Relaxed structures from a DFT study of SiOCH(CH2N(CH3)2)(CH3) adsorbed on Cu(111)

They can include metastable forms and reference structures, such as a clean host or a free molecule. Learned potentials proposed many of the starting structures, and made any amorphous part.

A slab (C5Cu64H12NOSi), relaxed in rev-vdW-DF2 with the first 32 atoms held:
84
Lattice="10.2041 0 0 -5.102 8.837 0 0 0 25" pbc="T T F"
Cu 1.276 0.736 6
Cu 3.826 0.736 6
Cu 6.378 0.736 6
Cu 8.929 0.736 6
Cu 0 2.946 6
Cu 2.551 2.946 6
Cu 5.102 2.946 6
Cu 7.653 2.946 6
Cu -1.276 5.155 6
Cu 1.275 5.155 6
Cu 3.826 5.155 6
Cu 6.378 5.155 6
Cu -2.551 7.364 6
Cu 0 7.364 6
Cu 2.551 7.364 6
Cu 5.102 7.364 6
Cu 0 0 8.083
Cu 2.551 0 8.083
Cu 5.102 0 8.083
Cu 7.653 0 8.083
Cu -1.276 2.209 8.083
Cu 1.275 2.209 8.083
Cu 3.826 2.209 8.083
Cu 6.378 2.209 8.083
Cu -2.551 4.418 8.083
Cu 0 4.418 8.083
Cu 2.551 4.418 8.083
Cu 5.102 4.418 8.083
Cu -3.827 6.628 8.083
Cu -1.276 6.628 8.083
Cu 1.276 6.628 8.083
Cu 3.826 6.628 8.083
Cu -0.034 1.49 10.135
Cu 7.618 1.489 10.14
Cu 1.248 3.7 10.145
Cu 6.339 3.699 10.136
Cu 2.518 5.915 10.148
Cu -3.858 8.127 10.131
Cu -1.309 8.132 10.136
Cu 2.52 1.485 10.153
Cu 5.066 1.496 10.152
Cu -1.315 3.724 10.176
Cu 3.793 3.703 10.156
Cu -2.575 5.88 10.151
Cu -0.065 5.907 10.203
Cu 5.072 5.918 10.155
Cu 1.236 8.116 10.158
Cu 3.798 8.118 10.158
Cu -2.593 7.309 12.126
Cu 1.157 0.804 12.224
Cu 3.858 0.811 12.246
Cu 6.355 0.764 12.223
Cu 8.864 0.766 12.216
Cu -0.047 2.977 12.17
Cu 2.519 2.985 12.222
Cu 5.071 2.993 12.214
Cu 7.599 2.961 12.186
Cu 1.251 5.192 12.193
Cu 3.787 5.194 12.22
Cu 6.323 5.159 12.202
Cu -0.047 7.405 12.241
Cu 2.513 7.391 12.224
Cu 5.07 7.395 12.242
Cu -1.315 5.153 12.485
Si -2.612 8.802 13.838
H 0.362 3.457 14.677
H -3.303 6.317 14.714
H 8.281 2.915 14.84
N -1.183 4.883 14.92
H 0.918 5.144 14.859
H 7.036 4.15 15.118
C 0.18 4.405 15.205
H -0.651 6.876 15.236
C -2.139 3.857 15.365
O -2.661 8.189 15.37
C -2.779 6.755 15.588
C -1.366 6.153 15.659
H 0.32 4.238 16.293
H -2.056 3.683 16.458
H -1.087 5.996 16.724
H 5.596 7.008 16.704
C -3.612 6.566 16.842
H 6.472 5.498 17.072
H -3.124 7.054 17.698

A slab (C5Cu64H12NOSi), relaxed in rev-vdW-DF2 with the first 32 atoms held:
84
Lattice="10.2041 0 0 -5.102 8.837 0 0 0 25" pbc="T T F"
Cu 1.276 0.736 6
Cu 3.826 0.736 6
Cu 6.378 0.736 6
Cu 8.929 0.736 6
Cu 0 2.946 6
Cu 2.551 2.946 6
Cu 5.102 2.946 6
Cu 7.653 2.946 6
Cu -1.276 5.155 6
Cu 1.275 5.155 6
Cu 3.826 5.155 6
Cu 6.378 5.155 6
Cu -2.551 7.364 6
Cu 0 7.364 6
Cu 2.551 7.364 6
Cu 5.102 7.364 6
Cu 0 0 8.083
Cu 2.551 0 8.083
Cu 5.102 0 8.083
Cu 7.653 0 8.083
Cu -1.276 2.209 8.083
Cu 1.275 2.209 8.083
Cu 3.826 2.209 8.083
Cu 6.378 2.209 8.083
Cu -2.551 4.418 8.083
Cu 0 4.418 8.083
Cu 2.551 4.418 8.083
Cu 5.102 4.418 8.083
Cu -3.827 6.628 8.083
Cu -1.276 6.628 8.083
Cu 1.276 6.628 8.083
Cu 3.826 6.628 8.083
Cu -0.027 1.501 10.131
Cu 2.518 1.49 10.136
Cu 5.072 1.488 10.147
Cu 1.237 3.704 10.133
Cu 6.351 3.698 10.149
Cu 1.242 8.129 10.142
Cu 3.788 8.124 10.129
Cu 7.613 1.484 10.15
Cu -1.313 3.701 10.158
Cu 3.79 3.725 10.174
Cu -2.586 5.913 10.151
Cu -0.033 5.917 10.155
Cu 2.527 5.887 10.163
Cu 5.04 5.905 10.202
Cu -3.868 8.116 10.154
Cu -1.305 8.117 10.157
Cu 1.252 0.765 12.216
Cu 3.755 0.764 12.211
Cu 8.969 0.806 12.18
Cu -0.031 2.99 12.208
Cu 2.494 2.965 12.172
Cu 5.054 2.985 12.179
Cu 7.616 2.975 12.235
Cu -1.321 5.187 12.222
Cu 1.218 5.164 12.202
Cu 6.349 5.185 12.204
Cu 2.502 7.323 12.155
Cu -2.597 7.388 12.224
Cu -0.045 7.389 12.241
Cu 5.053 7.404 12.234
Cu 6.246 0.805 12.262
Cu 3.789 5.162 12.483
Si 7.644 0.029 13.838
H 3.471 2.805 14.688
H 4.602 7.313 14.689
H 2.002 3.803 14.883
H 5.613 3.768 14.865
N 3.825 4.876 14.931
H 5.845 5.51 15.113
C 3.039 3.665 15.221
H 2.181 6.122 15.238
C 5.209 4.654 15.376
O 2.952 8.394 15.365
C 3.93 7.34 15.575
C 3.19 5.996 15.661
H 3.038 3.447 16.309
H 5.254 4.484 16.472
H 3.069 5.711 16.729
H -4.97 8.672 16.662
C 4.725 7.71 16.813
H 5.483 6.946 17.035
H 4.054 7.798 17.681

A slab (C5Cu64H12NOSi), relaxed in rev-vdW-DF2 with the first 32 atoms held:
84
Lattice="10.2041 0 0 -5.102 8.837 0 0 0 25" pbc="T T F"
Cu 1.276 0.736 6
Cu 3.826 0.736 6
Cu 6.378 0.736 6
Cu 8.929 0.736 6
Cu 0 2.946 6
Cu 2.551 2.946 6
Cu 5.102 2.946 6
Cu 7.653 2.946 6
Cu -1.276 5.155 6
Cu 1.275 5.155 6
Cu 3.826 5.155 6
Cu 6.378 5.155 6
Cu -2.551 7.364 6
Cu 0 7.364 6
Cu 2.551 7.364 6
Cu 5.102 7.364 6
Cu 0 0 8.083
Cu 2.551 0 8.083
Cu 5.102 0 8.083
Cu 7.653 0 8.083
Cu -1.276 2.209 8.083
Cu 1.275 2.209 8.083
Cu 3.826 2.209 8.083
Cu 6.378 2.209 8.083
Cu -2.551 4.418 8.083
Cu 0 4.418 8.083
Cu 2.551 4.418 8.083
Cu 5.102 4.418 8.083
Cu -3.827 6.628 8.083
Cu -1.276 6.628 8.083
Cu 1.276 6.628 8.083
Cu 3.826 6.628 8.083
Cu 2.523 1.491 10.145
Cu 7.615 1.49 10.136
Cu 3.793 3.705 10.149
Cu -2.583 5.917 10.131
Cu -0.034 5.923 10.136
Cu -3.86 8.118 10.136
Cu 3.792 8.116 10.139
Cu -0.039 1.514 10.176
Cu 5.068 1.494 10.156
Cu -1.3 3.671 10.151
Cu 1.21 3.698 10.203
Cu 6.346 3.708 10.155
Cu 2.51 5.907 10.158
Cu 5.073 5.908 10.158
Cu -1.307 8.113 10.152
Cu 1.24 8.124 10.151
Cu -1.32 5.1 12.126
Cu 1.228 0.767 12.171
Cu 3.793 0.776 12.223
Cu 6.347 0.784 12.214
Cu 8.874 0.751 12.185
Cu 2.524 2.983 12.195
Cu 5.061 2.985 12.221
Cu 7.597 2.95 12.201
Cu 1.226 5.195 12.242
Cu 3.787 5.182 12.224
Cu 6.344 5.186 12.241
Cu -2.669 7.43 12.226
Cu 0.034 7.441 12.243
Cu 2.528 7.391 12.223
Cu 5.038 7.394 12.216
Cu -0.042 2.943 12.485
Si -1.327 6.594 13.838
H 1.596 1.217 14.679
H -2.033 4.12 14.716
H 9.508 0.706 14.834
N 0.071 2.664 14.922
H 2.176 2.896 14.869
H 8.279 1.957 15.11
C 1.426 2.165 15.21
H 0.625 4.651 15.243
C -0.901 1.65 15.36
O -1.371 5.985 15.37
C -1.505 4.552 15.59
C -0.098 3.935 15.662
H 1.559 1.993 16.299
H -0.826 1.473 16.453
H 0.177 3.772 16.728
H 6.873 4.827 16.705
C -2.341 4.373 16.843
H 7.73 3.307 17.075
H -1.848 4.857 17.7

A slab (C5Cu64H12NOSi), relaxed in rev-vdW-DF2 with the first 32 atoms held:
84
Lattice="10.2041 0 0 -5.102 8.837 0 0 0 25" pbc="T T F"
Cu 1.276 0.736 6
Cu 3.826 0.736 6
Cu 6.378 0.736 6
Cu 8.929 0.736 6
Cu 0 2.946 6
Cu 2.551 2.946 6
Cu 5.102 2.946 6
Cu 7.653 2.946 6
Cu -1.276 5.155 6
Cu 1.275 5.155 6
Cu 3.826 5.155 6
Cu 6.378 5.155 6
Cu -2.551 7.364 6
Cu 0 7.364 6
Cu 2.551 7.364 6
Cu 5.102 7.364 6
Cu 0 0 8.083
Cu 2.551 0 8.083
Cu 5.102 0 8.083
Cu 7.653 0 8.083
Cu -1.276 2.209 8.083
Cu 1.275 2.209 8.083
Cu 3.826 2.209 8.083
Cu 6.378 2.209 8.083
Cu -2.551 4.418 8.083
Cu 0 4.418 8.083
Cu 2.551 4.418 8.083
Cu 5.102 4.418 8.083
Cu -3.827 6.628 8.083
Cu -1.276 6.628 8.083
Cu 1.276 6.628 8.083
Cu 3.826 6.628 8.083
Cu 5.082 1.487 10.144
Cu -1.321 3.702 10.149
Cu 1.236 3.698 10.144
Cu 3.788 3.684 10.128
Cu 5.043 5.918 10.138
Cu -1.288 8.11 10.146
Cu 3.779 8.128 10.128
Cu -3.816 8.151 10.111
Cu 0.003 1.466 10.224
Cu 2.511 1.467 10.176
Cu 7.624 1.502 10.155
Cu 6.33 3.727 10.171
Cu -2.613 5.91 10.164
Cu -0.043 5.907 10.151
Cu 2.518 5.91 10.16
Cu 1.27 8.103 10.184
Cu 5.159 7.598 12.073
Cu 3.81 0.747 12.195
Cu 6.348 0.747 12.228
Cu 8.857 0.803 12.237
Cu 2.467 2.92 12.163
Cu 5.055 2.935 12.215
Cu -0.088 2.999 12.196
Cu 7.575 3.003 12.226
Cu 3.671 5.001 12.211
Cu -1.365 5.196 12.223
Cu 1.182 5.172 12.212
Cu -2.565 7.415 12.206
Cu -0.02 7.382 12.228
Cu 6.236 5.246 12.301
Cu 2.588 7.351 12.341
Cu 1.262 0.828 12.594
Si 4.4 6.388 13.765
H 1.483 3.199 14.723
H -3.473 7.398 14.734
N 1.363 1.097 14.946
H 3.353 1.783 14.888
H -0.175 2.554 14.89
H 3.193 0.033 15.149
C 0.863 2.454 15.241
H 9.688 0.239 15.262
O 4.867 6.684 15.322
C 2.762 1.011 15.402
C -4.169 7.506 15.59
C 0.498 0.142 15.679
H 0.896 2.653 16.332
H 2.831 1.175 16.497
H 0.451 0.449 16.746
H -3.229 5.915 16.703
C -3.524 6.963 16.851
H -2.628 7.545 17.111
H 5.973 7.015 17.692

A slab (C5Cu64H12NOSi), relaxed in rev-vdW-DF2 with the first 32 atoms held:
84
Lattice="10.2041 0 0 -5.102 8.837 0 0 0 25" pbc="T T F"
Cu 1.276 0.736 6
Cu 3.826 0.736 6
Cu 6.378 0.736 6
Cu 8.929 0.736 6
Cu 0 2.946 6
Cu 2.551 2.946 6
Cu 5.102 2.946 6
Cu 7.653 2.946 6
Cu -1.276 5.155 6
Cu 1.275 5.155 6
Cu 3.826 5.155 6
Cu 6.378 5.155 6
Cu -2.551 7.364 6
Cu 0 7.364 6
Cu 2.551 7.364 6
Cu 5.102 7.364 6
Cu 0 0 8.083
Cu 2.551 0 8.083
Cu 5.102 0 8.083
Cu 7.653 0 8.083
Cu -1.276 2.209 8.083
Cu 1.275 2.209 8.083
Cu 3.826 2.209 8.083
Cu 6.378 2.209 8.083
Cu -2.551 4.418 8.083
Cu 0 4.418 8.083
Cu 2.551 4.418 8.083
Cu 5.102 4.418 8.083
Cu -3.827 6.628 8.083
Cu -1.276 6.628 8.083
Cu 1.276 6.628 8.083
Cu 3.826 6.628 8.083
Cu 5.082 1.501 10.124
Cu -1.311 3.705 10.146
Cu 6.345 3.702 10.148
Cu -0.043 5.915 10.143
Cu 2.518 5.913 10.14
Cu 5.071 5.909 10.147
Cu -1.312 8.115 10.125
Cu 1.235 8.121 10.148
Cu 3.794 8.123 10.15
Cu -0.031 1.483 10.152
Cu 2.503 1.514 10.156
Cu 7.615 1.49 10.157
Cu 1.256 3.687 10.186
Cu 3.77 3.684 10.198
Cu -2.586 5.915 10.156
Cu -3.852 8.117 10.153
Cu 3.793 0.871 12.124
Cu 1.24 0.756 12.234
Cu 6.326 0.763 12.235
Cu 8.882 0.762 12.223
Cu -0.058 2.956 12.19
Cu 5.08 2.995 12.21
Cu 7.61 2.965 12.22
Cu -1.325 5.168 12.214
Cu 1.242 5.184 12.175
Cu 3.788 5.199 12.196
Cu 6.318 5.162 12.216
Cu -2.674 7.333 12.246
Cu 0.023 7.352 12.227
Cu 2.526 7.393 12.216
Cu 5.038 7.392 12.224
Cu 2.503 3.006 12.495
Si -1.325 8.217 13.826
H 4.485 1.849 14.726
H 0.838 4.725 14.677
H 3.126 5.252 14.841
H 0.269 3.042 14.865
N 2.372 3.288 14.925
H 4.362 4.008 15.122
C 1.012 3.778 15.209
H 1.826 1.301 15.252
C 3.335 4.309 15.368
O -1.273 8.814 15.363
C 3.956 1.408 15.595
C 2.547 2.02 15.669
H 0.874 3.95 16.296
H 3.253 4.486 16.461
H 5.781 1.133 16.714
H 2.273 2.185 16.734
C 4.787 1.581 16.852
H 4.915 2.647 17.091
H 4.294 1.09 17.704
